Relaxed point defects in Zr2Ta2C3 (C2/m)

Each is one defect in a periodic cell, named by the atoms that it adds and removes. Nearby atoms may have rearranged, and its site needn't be the most stable one. Unless it was free, the lattice is the bulk crystal's, which may come from another functional.

One interstitial Be atom (BeC30Ta20Zr20), relaxed in r2SCAN with the lattice free:
71
Lattice="-4.1205 -8.1414 -5.3889 4.1205 -8.1414 5.3889 -10.9578 0 -0.0197" pbc="T T T"
Zr -11.108 -8.155 -4.637
C -7.244 -8.151 -4.052
C -12.698 -9.787 -4.028
C -12.718 -6.521 -4.017
Ta -8.54 -9.759 -3.494
Ta -3.129 -8.108 -3.468
Ta -8.562 -6.521 -3.514
Be -4.796 -6.521 -2.705
Ta -11.997 -13.016 -1.967
Ta -6.518 -11.394 -1.914
Ta -12.01 -9.759 -1.936
Ta -6.463 -8.108 -1.942
Ta -11.988 -6.521 -1.916
Ta -6.463 -4.934 -1.942
Ta -12.01 -3.283 -1.936
C -7.852 -13.03 -1.378
C -2.378 -11.398 -1.4
C -7.852 -9.787 -1.403
C -2.348 -8.151 -1.358
C -7.831 -6.521 -1.413
C -2.348 -4.891 -1.358
C -7.852 -3.255 -1.403
Zr -9.461 -14.663 -0.778
Zr -3.997 -13.023 -0.805
Zr -9.455 -11.412 -0.763
Zr -9.442 -8.155 -0.793
Zr -9.442 -4.887 -0.793
Zr -9.455 -1.63 -0.763
Zr -3.972 -9.773 -0.75
Zr -3.972 -3.269 -0.749
Zr -3.895 -6.521 -0.619
C -10.959 -13.03 -0.066
C -5.486 -14.663 -0.007
C -5.478 -11.401 -0.007
C -10.952 -9.783 -0.034
C -5.47 -8.154 0.025
C -10.943 -6.521 -0.035
C -5.47 -4.889 0.025
C -10.952 -3.26 -0.034
C -5.478 -1.641 -0.007
Zr -1.577 -14.663 0.598
Zr -1.499 -11.411 0.728
Zr -6.975 -9.772 0.722
Zr -6.968 -6.521 0.737
Zr -6.975 -3.271 0.722
Zr -1.499 -1.632 0.728
Zr -6.988 -13.028 0.752
Zr -1.475 -8.161 0.783
Zr -1.475 -4.881 0.783
C -3.124 -13.033 1.337
C -8.577 -8.154 1.336
C -8.577 -4.888 1.336
C -8.578 -11.396 1.361
C -3.093 -9.786 1.378
C -3.085 -6.521 1.435
C -3.093 -3.257 1.378
Ta 0.991 -13.075 1.921
Ta -4.419 -11.425 1.895
Ta 1.047 -9.789 1.892
Ta -4.432 -8.168 1.925
Ta 1.053 -6.521 1.868
Ta -4.432 -4.874 1.925
Ta 1.047 -3.253 1.892
Ta -7.877 -8.168 3.422
Ta -2.398 -9.789 3.475
Ta -2.404 -6.521 3.499
C 1.734 -6.521 3.932
C 1.742 -9.786 3.989
C -3.732 -8.154 4.011
Zr 0.124 -8.161 4.584
C -6.838 -8.154 5.323
